Relaxed structures: Sr2Pd2Ga

Films of Sr2Pd2Ga with (100) faces were cut to different thicknesses. Each has the bulk's composition, and bare surfaces. Indices refer to the conventional cell of the ordered crystal (Fdd2). The in-plane lattice was held at the bulk's, and all atoms relaxed.

Sr2Pd2Ga (Fdd2), relaxed in PBEsol:
{"group": "Fdd2", "cell": {"a": 10.132, "b": 15.767, "c": 5.893}, "sites": [["Ga", "8a", 0, 0, 0.2754], ["Pd", "16b", 0.088, 0.1281, 0.4961], ["Sr", "16b", 0.0821, 0.201, 0.0008]]}

The (100) surface of Sr2Pd2Ga (Fdd2), 5.1 Å film, relaxed in PBEsol:
10
Lattice="5.8927 0 0 -2.9464 7.8832 0 0 0 17.316" pbc="T T F"
Sr 4.441 1.053 6.458
Pd 1.505 1.84 6.904
Ga 0.307 3.939 7.47
Sr -1.557 6.852 7.951
Pd 1.311 6.024 8.247
Pd -0.162 2.082 9.069
Sr 2.862 2.911 9.365
Ga 1.78 7.88 9.846
Pd 2.978 5.782 10.412
Sr 0.022 4.995 10.858

The (100) surface of Sr2Pd2Ga (Fdd2), 7.6 Å film, relaxed in PBEsol:
15
Lattice="5.8927 0 0 -2.9464 7.8832 0 0 0 19.8489" pbc="T T F"
Sr 4.464 0.85 6.415
Pd 1.451 1.803 6.849
Ga 0.287 3.917 7.497
Sr -1.531 6.933 8.138
Pd 1.375 5.972 8.337
Sr 3.041 3.217 8.973
Pd -0.064 1.939 9.087
Ga 4.391 0 9.924
Pd 2.882 5.944 10.762
Sr 0.095 4.666 10.875
Pd 4.321 1.912 11.512
Sr 1.416 0.95 11.711
Ga 3.233 3.966 12.352
Pd -1.495 6.08 13
Sr 1.517 7.034 13.434

The (100) surface of Sr2Pd2Ga (Fdd2), 10.1 Å film, relaxed in PBEsol:
20
Lattice="5.8927 0 0 -2.9464 7.8832 0 0 0 22.3817" pbc="T T F"
Sr 4.452 0.917 6.439
Pd 1.448 1.841 6.881
Ga 0.292 3.962 7.504
Sr -1.543 6.919 8.046
Pd 1.388 6 8.353
Sr 3.016 3.239 9.021
Pd -0.091 2.003 9.103
Ga 4.503 0.002 9.937
Sr 0.033 4.705 10.843
Pd 2.934 5.885 10.795
Sr 1.506 0.764 11.539
Pd 4.407 1.943 11.586
Ga 3.03 3.944 12.444
Pd -1.564 5.944 13.279
Sr 1.543 7.18 13.361
Pd 2.861 2.059 14.029
Sr -0.07 2.978 14.336
Ga 1.765 0.021 14.878
Pd -0.026 5.783 15.5
Sr 2.979 4.859 15.942
